Relaxed structures: R-3m RbLaO2(10-14) on Fm-3m CaF2(110)

2 cells of RbLaO2(10-14) on 3 of CaF2(110), with [1-210] along [1-10]; the film is strained by +4.6% and +3.1% in the plane and −2.6% along its normal. The learned potential PET-MAD placed the film on the substrate, for up to three pairs of terminations. DFT then relaxed up to 6 Å on each side of the interface, with the rest of the substrate held and the rest of the film rigid, and the same atoms of each slab alone.

The interface (30 Ca, 60 F, 14 La, 28 O and 14 Rb atoms), relaxed in r2SCAN+rVV10:
146
Lattice="3.8374 0 0 0 16.2806 0 0 0 50.4" pbc="T T F"
F 0.003 1.426 7.39
F 0.003 4 7.398
F 0.003 6.853 7.39
F 0.003 9.427 7.398
F 0.003 12.28 7.39
F 0.003 14.853 7.398
Ca 1.921 2.713 7.578
Ca 1.921 8.14 7.578
Ca 1.921 13.567 7.578
Ca 0.001 0 9.249
Ca 0.001 5.427 9.249
Ca 0.001 10.854 9.249
F 1.921 1.349 9.352
F 1.921 4.078 9.354
F 1.921 6.775 9.352
F 1.921 9.505 9.354
F 1.921 12.202 9.352
F 1.921 14.932 9.354
F 0.001 1.355 11.236
F 0.001 4.071 11.237
F 0.001 6.782 11.236
F 0.001 9.498 11.237
F 0.001 12.208 11.236
F 0.001 14.925 11.237
Ca 1.919 2.713 11.272
Ca 1.919 8.14 11.272
Ca 1.919 13.567 11.272
Ca 0 0 13.166
F 1.919 1.357 13.166
F 1.919 4.07 13.166
Ca 0 5.427 13.166
F 1.919 6.784 13.166
F 1.919 9.497 13.166
Ca 0 10.854 13.166
F 1.919 12.21 13.166
F 1.919 14.924 13.166
F 0 1.357 15.085
Ca 1.919 2.713 15.085
F 0 4.07 15.085
F 0 6.784 15.085
Ca 1.919 8.14 15.085
F 0 9.497 15.085
F 0 12.21 15.085
Ca 1.919 13.567 15.085
F 0 14.924 15.085
Ca 0 0 17.003
F 1.919 1.357 17.003
F 1.919 4.07 17.003
Ca 0 5.427 17.003
F 1.919 6.784 17.003
F 1.919 9.497 17.003
Ca 0 10.854 17.003
F 1.919 12.21 17.003
F 1.919 14.924 17.003
F 0 1.357 18.922
Ca 1.919 2.713 18.922
F 0 4.07 18.922
F 0 6.784 18.922
Ca 1.919 8.14 18.922
F 0 9.497 18.922
F 0 12.21 18.922
Ca 1.919 13.567 18.922
F 0 14.924 18.922
F 1.919 1.353 20.809
F 1.919 4.084 20.839
Ca 0 5.45 20.829
F 1.919 12.2 20.833
F 1.919 14.93 20.819
Ca 0 16.271 20.813
F 1.919 6.794 20.87
F 1.919 9.477 20.886
Ca 0 10.839 20.851
F 0.001 1.368 22.689
Ca 1.919 2.676 22.713
F 0 4.041 22.74
F 0 12.234 22.724
F 0.001 14.918 22.714
F 0 6.749 22.794
F 0 9.491 22.833
Ca 1.919 13.598 22.751
Ca 1.919 8.124 22.882
F 1.92 1.324 24.541
Ca 0.001 0.012 24.618
Ca 0.001 5.268 24.591
Ca 3.837 10.985 24.643
F 1.918 12.233 24.621
F 1.919 6.588 24.678
F 1.92 14.958 24.668
F 1.92 3.962 24.758
F 1.919 9.601 24.775
O 0.002 0.714 26.764
La 1.919 2.201 26.906
Rb 1.907 13.555 26.931
O 3.836 11.273 27.1
O 0.002 3.799 27.262
Rb 1.923 6.003 27.342
O 0 8.224 27.348
La 1.919 9.573 27.299
O 1.921 2.148 29.36
Rb 0.009 15.976 29.427
O 1.92 10.193 29.605
La 0.001 3.671 29.714
La 0 11.756 29.718
Rb 3.835 7.657 29.934
O 1.92 13.309 29.882
O 1.921 5.257 30
O 0.003 3.864 32.145
O 0.003 12.004 32.145
Rb 1.919 1.411 32.355
La 1.92 5.476 32.351
Rb 1.919 9.551 32.355
La 1.92 13.616 32.351
O 3.835 7.09 32.558
O 3.835 15.23 32.558
O 1.922 5.725 34.762
O 1.922 13.866 34.762
Rb 0 3.272 34.972
La 0.001 7.337 34.968
Rb 0 11.412 34.972
La 0.001 15.477 34.968
O 1.916 0.811 35.175
O 1.916 8.951 35.175
O 0.003 7.587 37.379
O 0.003 15.727 37.379
La 1.92 1.058 37.584
Rb 1.919 5.133 37.589
La 1.92 9.198 37.584
Rb 1.919 13.274 37.589
O 3.835 2.672 37.792
O 3.835 10.812 37.792
O 1.922 1.289 40.015
O 1.922 9.429 40.015
La 3.834 2.87 40.235
Rb 0.003 7.027 40.17
La 3.834 11.011 40.235
Rb 0.003 15.167 40.17
O 1.915 4.5 40.42
O 1.915 12.641 40.42
O 0.002 3.14 42.564
O 0.002 11.28 42.564
La 1.912 4.838 42.707
La 1.912 12.978 42.707
O 3.831 6.251 42.805
O 3.831 14.391 42.805
Rb 1.925 0.748 42.977
Rb 1.925 8.888 42.977

The strained slab of R-3m RbLaO2(10-14) alone (14 La, 28 O and 14 Rb atoms), relaxed in r2SCAN+rVV10:
56
Lattice="3.8374 0 0 0 16.2806 0 0 0 30.24" pbc="T T F"
Rb 1.893 5.732 7.151
Rb 1.93 13.871 7.15
O 3.836 0.242 7.27
O 0.007 8.381 7.27
La 1.92 1.658 7.374
La 1.928 9.797 7.374
O 3.835 3.338 7.509
O 0.004 11.478 7.509
O 1.919 1.972 9.656
O 1.926 10.112 9.656
La 0 3.61 9.857
Rb 0.004 7.62 9.911
La 0.006 11.75 9.857
Rb 0.01 15.761 9.911
O 1.921 5.188 10.061
O 1.925 13.327 10.06
O 0.005 3.82 12.294
O 0.005 11.96 12.294
Rb 1.921 1.367 12.504
La 1.922 5.432 12.5
Rb 1.921 9.507 12.504
La 1.922 13.572 12.5
O 3.837 7.046 12.707
O 3.837 15.186 12.707
O 1.924 5.681 14.911
O 1.924 13.822 14.911
Rb 0.002 3.228 15.121
La 0.003 7.293 15.117
Rb 0.002 11.368 15.121
La 0.003 15.433 15.117
O 1.918 0.767 15.324
O 1.918 8.907 15.324
O 0.005 7.543 17.528
O 0.005 15.683 17.528
La 1.922 1.014 17.733
Rb 1.921 5.089 17.738
La 1.922 9.154 17.733
Rb 1.921 13.23 17.738
O 3.837 2.628 17.941
O 3.837 10.768 17.941
O 1.924 1.245 20.164
O 1.924 9.385 20.164
Rb 0.005 6.983 20.319
Rb 0.005 15.123 20.319
La 3.836 2.826 20.384
La 3.836 10.967 20.384
O 1.918 4.456 20.569
O 1.918 12.597 20.569
O 0.004 3.096 22.713
O 0.004 11.236 22.713
La 1.914 4.794 22.856
La 1.914 12.934 22.856
O 3.833 6.207 22.954
O 3.833 14.347 22.954
Rb 1.927 0.704 23.126
Rb 1.927 8.844 23.126
